Relaxed structures from a DFT study of an adatom of Ti on free-standing monolayer 1T-ZrSe2

They can include metastable forms and reference structures, such as a clean host or a free molecule. Learned potentials proposed many of the starting structures, and made any amorphous part.

A slab (Se128TiZr64, charge +2, net moment 2 μB), relaxed in r2SCAN+rVV10:
193
Lattice="30.3431 0 0 -15.1715 26.2779 0 0 0 19" pbc="T T F"
Se 9.485 1.104 7.842
Se 13.271 1.105 7.828
Se 17.059 1.106 7.832
Se 11.379 4.384 7.841
Se 15.166 4.385 7.839
Se 9.486 7.661 7.838
Se 13.274 7.663 7.834
Se 17.061 7.665 7.84
Se -3.799 10.95 7.828
Se 0.002 10.948 7.824
Se 3.8 10.944 7.818
Se 7.591 10.943 7.817
Se 11.381 10.943 7.821
Se 15.17 10.944 7.825
Se 18.957 10.947 7.829
Se 22.747 10.949 7.828
Se -5.696 14.233 7.804
Se -1.9 14.234 7.795
Se 1.897 14.231 7.791
Se 5.693 14.227 7.794
Se 9.486 14.225 7.806
Se 13.277 14.226 7.817
Se 17.066 14.227 7.819
Se 20.854 14.23 7.813
Se -7.59 17.519 7.804
Se -3.796 17.521 7.789
Se -0.004 17.521 7.782
Se 3.792 17.517 7.784
Se 7.588 17.512 7.799
Se 11.381 17.511 7.824
Se 15.173 17.511 7.832
Se 18.962 17.512 7.819
Se -9.481 20.803 7.829
Se -5.691 20.808 7.805
Se -1.901 20.809 7.791
Se 1.891 20.808 7.79
Se 5.687 20.803 7.808
Se 9.484 20.795 7.845
Se -7.582 24.095 7.838
Se -3.795 24.097 7.815
Se -0.006 24.097 7.808
Se 3.785 24.096 7.821
Se 5.699 1.105 7.883
Se 20.848 1.107 7.867
Se 24.631 1.106 7.949
Se 3.817 4.392 7.891
Se 7.591 4.383 7.863
Se 18.954 4.387 7.855
Se 22.73 4.396 7.88
Se -1.896 7.665 7.895
Se 1.907 7.665 7.873
Se 5.696 7.662 7.853
Se 20.85 7.667 7.853
Se 24.641 7.668 7.872
Se 13.277 20.778 7.859
Se 17.069 20.795 7.86
Se -11.375 24.092 7.895
Se 7.582 24.092 7.877
Se 11.375 24.071 7.941
Se 15.179 24.072 7.95
Se 1.919 1.105 7.965
Se 0.017 4.393 7.966
Se 26.536 4.396 7.959
Se 28.448 1.099 8.5
Zr 1.89 16.428 9.345
Zr 11.394 -0.002 9.395
Zr 15.154 -0.002 9.388
Zr 9.511 3.294 9.419
Zr 13.274 3.29 9.409
Zr 17.036 3.295 9.413
Zr 7.614 6.587 9.424
Zr 11.387 6.578 9.409
Zr 15.16 6.578 9.41
Zr 18.933 6.588 9.422
Zr -5.711 9.906 9.404
Zr -1.898 9.907 9.401
Zr 1.916 9.906 9.399
Zr 5.712 9.876 9.398
Zr 9.493 9.86 9.395
Zr 13.274 9.855 9.397
Zr 17.055 9.86 9.403
Zr 20.837 9.877 9.407
Zr 7.589 13.137 9.374
Zr 11.379 13.127 9.384
Zr 15.169 13.128 9.39
Zr 18.959 13.137 9.392
Zr -7.592 13.155 9.379
Zr -3.794 13.166 9.371
Zr -0.001 13.165 9.364
Zr 3.797 13.155 9.364
Zr -9.472 16.412 9.377
Zr -5.685 16.428 9.36
Zr -1.897 16.433 9.352
Zr 5.678 16.412 9.355
Zr 9.474 16.394 9.375
Zr 13.274 16.39 9.393
Zr 17.074 16.394 9.392
Zr 11.355 19.641 9.425
Zr 15.193 19.641 9.434
Zr -11.346 19.666 9.396
Zr -7.565 19.696 9.376
Zr -3.787 19.705 9.358
Zr -0.008 19.705 9.351
Zr 3.77 19.696 9.355
Zr 7.551 19.666 9.376
Zr 9.409 22.903 9.447
Zr -9.439 22.968 9.406
Zr -5.668 22.982 9.383
Zr -1.898 22.987 9.367
Zr 1.873 22.982 9.368
Zr 5.643 22.968 9.385
Zr -7.533 26.271 9.417
Zr 3.737 26.271 9.402
Zr 5.758 3.301 9.467
Zr 20.789 3.301 9.453
Zr 2.023 3.36 9.485
Zr 24.524 3.36 9.47
Zr -1.898 3.581 9.524
Zr 3.84 6.624 9.459
Zr 22.708 6.624 9.454
Zr -3.838 6.678 9.47
Zr 0.042 6.678 9.473
Zr 13.274 22.846 9.456
Zr -13.205 22.902 9.462
Zr -14.918 26.13 9.517
Zr 11.122 26.131 9.504
Zr -11.265 26.263 9.477
Zr 7.469 26.263 9.459
Se 1.898 12.078 10.948
Se 5.687 12.065 10.946
Se -7.577 15.337 10.943
Se -3.789 15.344 10.932
Se 0 15.344 10.925
Se 3.785 15.338 10.925
Se 7.572 15.328 10.936
Se -5.676 18.609 10.936
Se -1.895 18.613 10.925
Se 1.887 18.609 10.921
Se 5.666 18.599 10.934
Se -3.782 21.887 10.941
Se -0.007 21.886 10.933
Se 3.765 21.878 10.942
Se 3.854 2.196 11.036
Se 7.624 2.181 11.002
Se 11.389 2.181 10.976
Se 15.161 2.18 10.971
Se 18.927 2.178 10.99
Se 22.694 2.194 11.021
Se 1.933 5.53 11.032
Se 5.719 5.497 11.008
Se 9.497 5.481 10.984
Se 13.274 5.476 10.976
Se 17.052 5.478 10.982
Se 20.83 5.492 11.002
Se 24.615 5.526 11.025
Se -3.801 8.829 11.003
Se 0.008 8.831 11.003
Se 3.804 8.804 10.986
Se 7.594 8.779 10.972
Se 11.379 8.768 10.968
Se 15.165 8.766 10.971
Se 18.953 8.775 10.977
Se 22.745 8.799 10.989
Se 13.271 12.046 10.957
Se 17.065 12.05 10.961
Se -5.689 12.075 10.957
Se -1.895 12.082 10.951
Se 9.478 12.052 10.951
Se 20.861 12.061 10.96
Se 11.369 15.318 10.95
Se 15.173 15.318 10.958
Se 18.973 15.327 10.955
Se -9.461 18.6 10.955
Se 9.453 18.585 10.959
Se 13.271 18.578 10.976
Se 17.091 18.585 10.974
Se 11.35 21.837 11.003
Se 15.192 21.837 11.011
Se -11.329 21.856 11
Se -7.558 21.879 10.961
Se 7.532 21.855 10.981
Se -9.423 25.154 11.012
Se -5.666 25.167 10.971
Se -1.895 25.169 10.955
Se 1.874 25.165 10.958
Se 5.63 25.152 10.994
Se -1.899 5.618 11.115
Se -13.157 25.109 11.111
Se 9.36 25.109 11.096
Ti 28.442 1.091 11.18
Se 0.183 2.296 11.218
Se 26.359 2.296 11.208
Se 13.271 24.961 11.201

A slab (Se72TiZr36, charge +1, net moment 3 μB), relaxed in rev-vdW-DF2:
109
Lattice="22.6628 0 0 -11.3314 19.6266 0 0 0 19" pbc="T T F"
Se 1.894 1.086 7.509
Se 5.697 1.107 7.497
Se 9.443 1.101 7.532
Se 13.219 1.101 7.533
Se 16.965 1.108 7.499
Se 20.767 1.086 7.509
Se -0.001 4.344 7.5
Se 3.79 4.349 7.513
Se 18.872 4.349 7.514
Se 7.565 4.356 7.532
Se 15.098 4.355 7.533
Se -1.894 7.624 7.484
Se 1.893 7.624 7.484
Se 5.678 7.625 7.505
Se 9.452 7.626 7.533
Se 13.21 7.626 7.533
Se 16.984 7.624 7.505
Se -3.787 10.902 7.484
Se 0 10.903 7.476
Se 3.786 10.903 7.485
Se 7.571 10.898 7.515
Se 11.331 10.866 7.499
Se 15.091 10.897 7.514
Se -5.681 14.182 7.5
Se -1.893 14.182 7.484
Se 1.893 14.182 7.485
Se 5.68 14.182 7.502
Se 9.448 14.17 7.51
Se 13.213 14.17 7.509
Se 11.331 17.445 7.531
Se -7.555 17.452 7.509
Se -3.781 17.462 7.513
Se 0 17.46 7.505
Se 3.781 17.462 7.515
Se 7.553 17.452 7.51
Se 11.331 4.361 7.552
Zr -0.001 0.045 9.036
Zr 3.874 0.055 9.039
Zr 18.788 0.055 9.04
Zr 11.331 12.972 9.04
Zr -9.404 16.331 9.037
Zr 9.401 16.331 9.035
Zr 11.331 0.003 9.108
Zr -1.898 3.291 9.094
Zr 1.897 3.29 9.093
Zr 5.681 3.302 9.127
Zr 9.448 3.274 9.138
Zr 13.213 3.274 9.139
Zr 16.98 3.302 9.129
Zr 0 6.545 9.064
Zr 7.557 6.54 9.109
Zr 11.331 6.534 9.139
Zr 15.105 6.54 9.109
Zr -3.776 6.551 9.075
Zr 3.775 6.551 9.075
Zr -5.657 9.809 9.075
Zr -1.886 9.814 9.059
Zr 1.885 9.814 9.06
Zr 5.656 9.809 9.076
Zr 9.422 9.783 9.129
Zr 13.239 9.783 9.129
Zr -7.542 13.065 9.093
Zr -3.774 13.081 9.064
Zr 0 13.08 9.06
Zr 3.773 13.081 9.065
Zr 7.54 13.065 9.095
Zr -1.882 16.349 9.074
Zr 1.88 16.349 9.076
Zr -5.644 16.352 9.092
Zr 5.643 16.352 9.095
Zr -3.742 19.623 9.127
Zr 3.741 19.623 9.129
Se -0.001 8.723 10.644
Se -1.888 11.992 10.644
Se 1.886 11.992 10.645
Se 0 2.163 10.674
Se 3.778 2.173 10.679
Se 7.55 2.177 10.705
Se 11.331 2.167 10.713
Se 15.112 2.178 10.707
Se 18.884 2.173 10.681
Se -1.882 5.456 10.666
Se 1.881 5.456 10.665
Se 5.649 5.466 10.693
Se 9.431 5.457 10.713
Se 13.23 5.457 10.714
Se 17.012 5.466 10.694
Se -3.768 8.727 10.658
Se 3.767 8.727 10.658
Se 7.533 8.727 10.694
Se 11.331 8.726 10.707
Se 15.129 8.728 10.694
Se -5.658 11.996 10.666
Se 5.657 11.996 10.667
Se 9.449 11.995 10.681
Se 13.213 11.996 10.681
Se 11.331 15.166 10.743
Se -7.569 15.273 10.674
Se -3.777 15.256 10.665
Se -0.001 15.253 10.658
Se 3.775 15.256 10.667
Se 7.569 15.273 10.675
Se -5.671 18.54 10.679
Se -1.884 18.514 10.692
Se 1.882 18.515 10.694
Se 5.67 18.54 10.681
Se -9.359 18.584 10.743
Se 9.358 18.584 10.743
Ti 11.331 17.445 11.524

A slab (Se128TiZr64, charge +1, net moment 3 μB), relaxed in r2SCAN+rVV10:
193
Lattice="30.3431 0 0 -15.1715 26.2779 0 0 0 19" pbc="T T F"
Se 5.7 1.1 7.505
Se 9.475 1.094 7.502
Se 13.271 1.095 7.481
Se 17.066 1.095 7.473
Se 20.865 1.093 7.483
Se 24.646 1.098 7.486
Se 0.003 4.36 7.526
Se 3.79 4.366 7.518
Se 7.582 4.373 7.501
Se 11.374 4.377 7.488
Se 15.168 4.377 7.475
Se 18.964 4.376 7.473
Se 22.761 4.372 7.48
Se 26.558 4.365 7.503
Se -1.889 7.651 7.481
Se 1.894 7.651 7.488
Se 5.687 7.656 7.485
Se 9.481 7.66 7.48
Se 13.272 7.662 7.475
Se 17.065 7.663 7.468
Se 20.859 7.661 7.462
Se 24.658 7.657 7.467
Se -3.79 10.944 7.456
Se 0.002 10.942 7.462
Se 3.793 10.943 7.467
Se 7.587 10.946 7.471
Se 11.378 10.947 7.473
Se 18.961 10.95 7.463
Se 22.756 10.948 7.457
Se 15.169 10.95 7.473
Se -5.692 14.239 7.457
Se -1.896 14.234 7.451
Se 1.898 14.233 7.454
Se 5.692 14.235 7.464
Se 9.485 14.237 7.475
Se 13.276 14.239 7.484
Se 17.064 14.24 7.481
Se 20.856 14.241 7.469
Se -7.593 17.531 7.483
Se -3.798 17.524 7.463
Se 0 17.521 7.454
Se 3.798 17.521 7.462
Se 7.593 17.527 7.481
Se 11.386 17.529 7.504
Se 15.171 17.509 7.488
Se 18.956 17.532 7.505
Se -9.497 20.815 7.528
Se -5.702 20.808 7.49
Se -1.902 20.806 7.468
Se 1.899 20.805 7.464
Se 5.7 20.804 7.481
Se 9.497 20.812 7.518
Se 13.279 20.828 7.549
Se -7.599 24.091 7.52
Se -3.801 24.09 7.487
Se -0.003 24.09 7.472
Se 3.797 24.088 7.475
Se 7.599 24.088 7.503
Se 11.402 24.078 7.548
Se 1.88 1.08 7.559
Se 28.469 1.079 7.551
Se 17.066 20.829 7.553
Se -11.399 24.08 7.56
Se 15.174 24.088 7.618
Zr 3.868 0.042 9.043
Zr 15.171 0 9.042
Zr 18.95 0.002 9.04
Zr 26.474 0.043 9.028
Zr 13.278 3.288 9.049
Zr 17.064 3.288 9.04
Zr 20.85 3.29 9.047
Zr -3.794 6.583 9.042
Zr 11.383 6.57 9.049
Zr 15.171 6.569 9.038
Zr 18.96 6.57 9.033
Zr 22.748 6.579 9.032
Zr 13.276 9.849 9.04
Zr 17.067 9.85 9.034
Zr -5.69 9.859 9.021
Zr -1.896 9.86 9.03
Zr 1.895 9.86 9.036
Zr 5.689 9.858 9.037
Zr 9.482 9.853 9.042
Zr 20.86 9.854 9.026
Zr -7.582 13.136 9.022
Zr -3.791 13.139 9.015
Zr 0 13.141 9.017
Zr 3.791 13.139 9.023
Zr 7.581 13.136 9.032
Zr 11.374 13.126 9.04
Zr 15.171 13.127 9.048
Zr 18.969 13.126 9.033
Zr -9.471 16.415 9.045
Zr -5.684 16.421 9.031
Zr -1.895 16.422 9.018
Zr 1.894 16.422 9.019
Zr 5.683 16.421 9.032
Zr 9.47 16.414 9.046
Zr 15.171 19.622 9.029
Zr -3.788 19.704 9.038
Zr 0 19.706 9.024
Zr 3.788 19.704 9.033
Zr -1.892 22.99 9.038
Zr 1.892 22.99 9.032
Zr 5.676 22.986 9.045
Zr 0 0.029 9.134
Zr 7.621 -0.002 9.094
Zr 11.392 0.002 9.054
Zr 22.721 -0.002 9.073
Zr -1.907 3.302 9.092
Zr 1.907 3.301 9.101
Zr 5.705 3.316 9.093
Zr 9.492 3.29 9.068
Zr 24.637 3.316 9.072
Zr 0 6.576 9.065
Zr 3.794 6.583 9.058
Zr 7.594 6.579 9.053
Zr 13.256 16.393 9.074
Zr 17.086 16.394 9.074
Zr -11.37 19.69 9.094
Zr -7.579 19.704 9.067
Zr 7.579 19.704 9.059
Zr 11.368 19.689 9.089
Zr -13.25 22.978 9.135
Zr -9.462 22.993 9.102
Zr -5.677 22.987 9.059
Zr 9.461 22.993 9.088
Zr 13.249 22.977 9.13
Se 7.598 2.197 10.642
Se 11.388 2.189 10.623
Se 15.175 2.188 10.609
Se 18.959 2.189 10.608
Se 22.745 2.197 10.621
Se 26.525 2.195 10.637
Se -1.905 5.489 10.634
Se 1.899 5.49 10.643
Se 5.693 5.493 10.636
Se 9.486 5.483 10.622
Se 13.28 5.477 10.611
Se 17.069 5.477 10.603
Se 20.859 5.482 10.603
Se 24.648 5.491 10.616
Se -3.796 8.768 10.598
Se -0.003 8.772 10.609
Se 3.791 8.771 10.611
Se 7.584 8.767 10.611
Se 11.379 8.762 10.609
Se 15.174 8.759 10.603
Se 18.968 8.761 10.596
Se 22.759 8.765 10.593
Se -5.686 12.045 10.586
Se -1.897 12.049 10.587
Se 5.685 12.048 10.598
Se 9.477 12.044 10.605
Se 13.272 12.039 10.608
Se 17.074 12.038 10.603
Se 20.867 12.041 10.594
Se 1.894 12.051 10.592
Se -7.579 15.321 10.6
Se -3.788 15.325 10.588
Se -0.001 15.328 10.585
Se 3.787 15.327 10.591
Se 7.578 15.325 10.604
Se 11.366 15.317 10.621
Se 15.171 15.314 10.622
Se 18.976 15.314 10.618
Se -9.473 18.598 10.637
Se -5.679 18.604 10.611
Se -1.892 18.607 10.593
Se 1.893 18.609 10.592
Se 5.68 18.608 10.607
Se 9.472 18.601 10.633
Se 13.28 18.59 10.637
Se 17.06 18.589 10.639
Se -7.571 21.892 10.644
Se -3.783 21.891 10.613
Se 0.002 21.891 10.599
Se 3.786 21.893 10.604
Se 7.57 21.895 10.632
Se -5.671 25.176 10.637
Se -1.89 25.177 10.612
Se 1.895 25.178 10.605
Se 5.674 25.178 10.62
Se 9.465 25.199 10.636
Se -0.003 2.204 10.688
Se 3.813 2.195 10.652
Se -11.368 21.888 10.689
Se 11.364 21.89 10.681
Se -9.467 25.198 10.653
Se 15.169 21.766 10.761
Se -13.165 25.247 10.768
Se 13.159 25.247 10.76
Ti 15.168 24.086 11.549

A slab (Se72TiZr36, net moment 2 μB), relaxed in rev-vdW-DF2:
109
Lattice="22.6628 0 0 -11.3314 19.6266 0 0 0 19" pbc="T T F"
Se 5.681 1.099 7.543
Se 16.98 1.098 7.544
Se -1.888 7.624 7.549
Se 1.886 7.625 7.549
Se -3.784 10.908 7.549
Se -0.002 10.902 7.545
Se 11.33 10.885 7.544
Se -1.897 14.176 7.549
Se 1.895 14.176 7.55
Se 11.331 17.445 7.474
Se 1.887 1.07 7.573
Se 9.439 1.094 7.564
Se 13.222 1.095 7.564
Se 20.773 1.07 7.574
Se -0.001 4.34 7.561
Se 3.775 4.347 7.563
Se 18.885 4.347 7.563
Se 7.555 4.356 7.564
Se 11.331 4.361 7.573
Se 15.105 4.356 7.565
Se 5.667 7.631 7.554
Se 9.448 7.633 7.564
Se 13.214 7.632 7.565
Se 16.995 7.631 7.554
Se 3.781 10.909 7.55
Se 7.565 10.911 7.564
Se 15.095 10.91 7.563
Se -5.685 14.185 7.561
Se 5.683 14.185 7.562
Se 9.459 14.183 7.573
Se 13.202 14.184 7.574
Se -0.001 17.447 7.554
Se -7.573 17.454 7.573
Se -3.791 17.451 7.563
Se 3.789 17.451 7.563
Se 7.57 17.455 7.573
Zr 3.846 0.039 9.102
Zr 18.816 0.038 9.105
Zr -3.774 6.538 9.131
Zr -0.002 6.532 9.137
Zr 3.771 6.538 9.13
Zr 7.552 6.542 9.135
Zr 15.107 6.541 9.136
Zr -5.667 9.817 9.131
Zr -1.889 9.813 9.126
Zr 1.89 9.811 9.127
Zr 5.667 9.819 9.131
Zr 11.33 13.005 9.105
Zr -3.787 13.088 9.137
Zr -0.001 13.086 9.126
Zr 3.783 13.088 9.139
Zr -1.895 16.352 9.13
Zr 1.894 16.354 9.131
Zr 9.482 16.378 9.117
Zr 13.18 16.378 9.117
Zr -0.001 19.624 9.135
Zr 11.331 19.581 9.117
Zr 1.881 3.255 9.151
Zr 5.67 3.291 9.16
Zr 9.445 3.272 9.159
Zr 13.217 3.271 9.16
Zr 16.992 3.29 9.161
Zr 20.78 3.253 9.151
Zr 11.33 6.54 9.16
Zr 9.428 9.799 9.16
Zr 13.234 9.799 9.161
Zr 7.563 13.099 9.151
Zr 15.096 13.098 9.15
Zr -5.684 16.357 9.151
Zr 5.683 16.356 9.151
Zr -3.758 19.62 9.16
Zr 3.757 19.621 9.16
Se -0.001 2.142 10.738
Se 3.782 2.181 10.734
Se 7.553 2.18 10.736
Se 11.33 2.171 10.734
Se 15.107 2.18 10.737
Se 18.879 2.182 10.735
Se -1.886 5.448 10.721
Se 1.885 5.448 10.721
Se 5.658 5.462 10.731
Se 9.434 5.455 10.734
Se 13.227 5.456 10.735
Se 17.003 5.462 10.732
Se -3.776 8.724 10.712
Se -0.002 8.722 10.709
Se 3.773 8.723 10.712
Se 7.54 8.722 10.732
Se 11.33 8.722 10.738
Se 15.12 8.723 10.732
Se -5.668 11.998 10.721
Se -1.89 11.993 10.709
Se 1.887 11.993 10.71
Se 5.667 11.997 10.723
Se 9.444 11.987 10.735
Se 13.218 11.987 10.735
Se -7.588 15.283 10.738
Se -3.783 15.264 10.721
Se -0.002 15.261 10.712
Se 3.781 15.264 10.722
Se 7.587 15.284 10.738
Se -5.663 18.54 10.734
Se -1.883 18.525 10.731
Se 1.881 18.524 10.731
Se 5.66 18.54 10.735
Se 11.331 15.14 10.832
Se -9.335 18.598 10.832
Se 9.334 18.598 10.832
Ti 11.33 17.446 11.526

A slab (Se128TiZr64, net moment 2 μB), relaxed in r2SCAN+rVV10:
193
Lattice="30.3431 0 0 -15.1715 26.2779 0 0 0 19" pbc="T T F"
Se 1.878 1.081 7.547
Se 5.699 1.1 7.495
Se 9.478 1.093 7.499
Se 13.274 1.093 7.489
Se 17.068 1.093 7.488
Se 20.862 1.09 7.493
Se 24.644 1.089 7.487
Se 28.461 1.077 7.541
Se -0.002 4.364 7.526
Se 3.786 4.369 7.515
Se 7.582 4.375 7.497
Se 11.378 4.378 7.489
Se 15.172 4.378 7.485
Se 18.964 4.377 7.485
Se 22.758 4.373 7.489
Se 26.556 4.367 7.507
Se -1.895 7.656 7.502
Se 1.889 7.657 7.502
Se 5.684 7.661 7.492
Se 9.481 7.663 7.484
Se 13.274 7.664 7.482
Se 17.068 7.663 7.479
Se 20.86 7.663 7.48
Se 24.657 7.66 7.489
Se -3.793 10.947 7.493
Se -0.003 10.946 7.496
Se 3.787 10.948 7.492
Se 7.583 10.95 7.486
Se 11.377 10.949 7.482
Se 15.17 10.95 7.481
Se 18.964 10.949 7.479
Se 22.758 10.949 7.485
Se -5.691 14.236 7.493
Se -1.898 14.234 7.495
Se 1.893 14.234 7.494
Se 5.686 14.238 7.493
Se 9.479 14.239 7.49
Se 13.273 14.238 7.487
Se 17.064 14.238 7.485
Se 20.86 14.239 7.487
Se -7.591 17.525 7.502
Se -3.797 17.519 7.498
Se -0.002 17.517 7.496
Se 3.793 17.52 7.499
Se 7.586 17.527 7.504
Se 11.378 17.529 7.507
Se 15.163 17.514 7.484
Se 18.957 17.531 7.505
Se -9.496 20.81 7.527
Se -5.698 20.801 7.505
Se -1.9 20.8 7.497
Se 1.898 20.8 7.498
Se 5.695 20.801 7.507
Se 9.49 20.809 7.523
Se 13.265 20.824 7.533
Se 17.061 20.826 7.54
Se -11.399 24.078 7.547
Se -7.597 24.087 7.517
Se -3.797 24.085 7.497
Se 0 24.086 7.493
Se 3.795 24.083 7.497
Se 7.593 24.083 7.511
Se 11.39 24.07 7.534
Se 15.163 24.083 7.588
Zr 3.863 0.04 9.031
Zr 26.495 0.02 9.036
Zr 15.178 6.573 9.046
Zr 18.968 6.572 9.047
Zr 22.754 6.57 9.049
Zr 9.485 9.858 9.05
Zr 13.282 9.856 9.047
Zr 17.072 9.856 9.045
Zr 20.861 9.854 9.049
Zr 11.38 13.135 9.048
Zr 18.964 13.136 9.047
Zr 15.162 19.651 9.034
Zr -0.001 0.018 9.121
Zr 11.392 0.001 9.057
Zr 15.177 0.001 9.057
Zr 18.962 0.003 9.056
Zr 1.898 3.295 9.096
Zr 5.701 3.314 9.084
Zr 9.491 3.29 9.063
Zr 13.282 3.289 9.054
Zr 17.073 3.289 9.052
Zr 20.863 3.288 9.056
Zr 24.649 3.295 9.073
Zr 28.432 3.286 9.095
Zr -0.01 6.568 9.077
Zr 3.788 6.581 9.061
Zr 7.593 6.58 9.053
Zr 11.386 6.573 9.051
Zr 26.543 6.571 9.064
Zr -1.903 9.853 9.063
Zr 1.89 9.856 9.061
Zr 5.688 9.859 9.052
Zr 24.647 9.852 9.056
Zr -3.799 13.135 9.059
Zr -0.005 13.138 9.06
Zr 3.79 13.14 9.056
Zr 7.585 13.141 9.052
Zr 15.176 13.139 9.051
Zr 22.752 13.135 9.056
Zr -5.694 16.418 9.064
Zr -1.9 16.42 9.062
Zr 1.895 16.423 9.061
Zr 5.689 16.425 9.064
Zr 9.479 16.425 9.062
Zr 13.264 16.41 9.069
Zr 17.075 16.414 9.07
Zr 20.858 16.417 9.063
Zr -7.592 19.701 9.078
Zr -3.794 19.702 9.065
Zr 0 19.706 9.061
Zr 3.794 19.707 9.067
Zr 7.591 19.711 9.081
Zr 11.383 19.706 9.087
Zr 18.958 19.695 9.094
Zr -13.26 22.983 9.121
Zr -9.472 22.989 9.097
Zr -5.682 22.983 9.065
Zr -1.893 22.989 9.058
Zr 1.898 22.992 9.059
Zr 5.689 22.99 9.067
Zr 9.482 22.998 9.089
Zr 13.266 22.988 9.138
Zr -7.554 26.273 9.086
Zr 7.568 26.275 9.075
Se 3.814 2.192 10.644
Se 7.596 2.196 10.634
Se 11.385 2.191 10.623
Se 15.173 2.191 10.619
Se 18.962 2.191 10.621
Se 22.751 2.193 10.631
Se 26.528 2.197 10.645
Se -1.901 5.481 10.647
Se 1.901 5.482 10.646
Se 5.693 5.487 10.633
Se 9.485 5.481 10.62
Se 13.278 5.478 10.616
Se 17.069 5.477 10.615
Se 20.86 5.478 10.62
Se 24.649 5.483 10.631
Se -3.796 8.761 10.628
Se -0.001 8.763 10.632
Se 3.795 8.762 10.625
Se 7.586 8.762 10.618
Se 11.38 8.761 10.614
Se 15.173 8.76 10.613
Se 18.964 8.76 10.614
Se 22.755 8.76 10.62
Se -5.691 12.043 10.624
Se -1.898 12.044 10.626
Se 1.896 12.044 10.625
Se 5.689 12.043 10.619
Se 9.482 12.043 10.617
Se 13.274 12.042 10.615
Se 17.069 12.042 10.616
Se 20.859 12.043 10.619
Se -7.587 15.325 10.628
Se -3.794 15.326 10.627
Se -0.001 15.327 10.627
Se 3.791 15.326 10.626
Se 7.585 15.324 10.626
Se 11.374 15.32 10.628
Se 15.171 15.321 10.626
Se 18.968 15.32 10.628
Se -9.48 18.605 10.646
Se -5.688 18.61 10.634
Se -1.896 18.612 10.628
Se 1.894 18.612 10.629
Se 5.686 18.61 10.636
Se 9.482 18.606 10.645
Se 13.283 18.594 10.645
Se 17.063 18.59 10.643
Se -7.578 21.898 10.648
Se -3.79 21.898 10.63
Se -0.001 21.898 10.626
Se 3.789 21.899 10.631
Se 7.58 21.9 10.647
Se -9.47 25.2 10.645
Se -5.677 25.18 10.636
Se -1.895 25.183 10.624
Se 1.895 25.183 10.624
Se 5.681 25.183 10.634
Se 9.47 25.198 10.648
Se 0.001 2.198 10.683
Se -11.372 21.894 10.683
Se 11.373 21.894 10.688
Se 15.178 21.763 10.756
Se -13.165 25.247 10.757
Se 13.162 25.255 10.757
Ti 15.166 24.084 11.521

A slab (Se72TiZr36, charge -1, net moment 1 μB), relaxed in rev-vdW-DF2:
109
Lattice="22.6628 0 0 -11.3314 19.6266 0 0 0 19" pbc="T T F"
Se 5.664 1.1 7.547
Se 13.222 1.089 7.537
Se 16.991 1.095 7.524
Se 15.111 4.361 7.538
Se 11.322 10.902 7.548
Se 11.318 17.456 7.477
Se 1.877 1.081 7.585
Se 9.43 1.094 7.552
Se 20.795 1.077 7.563
Se -0.001 4.346 7.583
Se 3.77 4.352 7.583
Se 7.546 4.361 7.563
Se 11.326 4.365 7.554
Se 18.903 4.351 7.563
Se -1.88 7.628 7.577
Se 1.882 7.628 7.584
Se 5.658 7.637 7.575
Se 9.439 7.641 7.564
Se 13.211 7.643 7.555
Se 17.005 7.639 7.556
Se -3.778 10.91 7.574
Se 0.003 10.902 7.581
Se 3.777 10.911 7.583
Se 7.559 10.914 7.583
Se 15.1 10.919 7.574
Se -5.684 14.186 7.583
Se -1.894 14.172 7.573
Se 1.896 14.17 7.575
Se 5.678 14.183 7.582
Se 9.446 14.187 7.586
Se 13.202 14.187 7.586
Se -3.795 17.445 7.572
Se -0.001 17.436 7.554
Se 3.796 17.436 7.562
Se 7.577 17.436 7.561
Se -7.576 17.454 7.583
Zr 3.813 0.03 9.119
Zr 11.338 -0.002 9.117
Zr 18.869 0.01 9.088
Zr 9.444 3.266 9.139
Zr 13.226 3.267 9.124
Zr 17.009 3.268 9.13
Zr 7.555 6.542 9.141
Zr 11.336 6.543 9.14
Zr 15.113 6.538 9.119
Zr 18.889 6.528 9.145
Zr 16.988 9.818 9.148
Zr 11.323 13.039 9.124
Zr -1.897 16.361 9.146
Zr 1.902 16.36 9.144
Zr 13.162 16.387 9.129
Zr 3.787 19.618 9.129
Zr 1.872 3.231 9.165
Zr 20.78 3.223 9.164
Zr 5.66 3.28 9.162
Zr -0.002 6.517 9.175
Zr 3.769 6.534 9.157
Zr -1.893 9.808 9.159
Zr 1.889 9.813 9.166
Zr 5.669 9.823 9.156
Zr 9.433 9.814 9.164
Zr 13.225 9.814 9.156
Zr -3.787 13.09 9.162
Zr 0.002 13.091 9.159
Zr 3.796 13.099 9.173
Zr 7.577 13.118 9.165
Zr 15.089 13.107 9.173
Zr -5.696 16.362 9.173
Zr 5.71 16.375 9.164
Zr 9.516 16.393 9.171
Zr 11.333 19.543 9.176
Zr -3.775 19.621 9.153
Se 7.561 2.18 10.731
Se 11.338 2.176 10.713
Se 15.111 2.179 10.709
Se 18.864 2.18 10.736
Se -1.897 5.438 10.741
Se 1.888 5.441 10.746
Se 13.227 5.448 10.713
Se 5.666 5.455 10.741
Se 9.443 5.451 10.723
Se 16.992 5.452 10.717
Se -3.782 8.718 10.731
Se -0.004 8.721 10.743
Se 3.781 8.721 10.741
Se 7.551 8.72 10.742
Se 11.335 8.717 10.733
Se 15.113 8.715 10.728
Se -5.671 11.996 10.741
Se -1.893 11.997 10.736
Se 1.888 11.999 10.742
Se 5.674 12 10.745
Se 13.217 11.98 10.746
Se -3.781 15.27 10.741
Se 0.002 15.272 10.729
Se 3.784 15.279 10.74
Se -5.654 18.547 10.744
Se -1.879 18.536 10.726
Se 1.886 18.54 10.716
Se 5.654 18.555 10.735
Se 0 2.142 10.766
Se 3.786 2.177 10.755
Se 9.448 11.989 10.755
Se -7.586 15.283 10.755
Se 7.587 15.284 10.764
Se 9.307 18.612 10.84
Se 11.346 15.146 10.86
Se -9.328 18.583 10.858
Ti 11.312 17.46 11.523
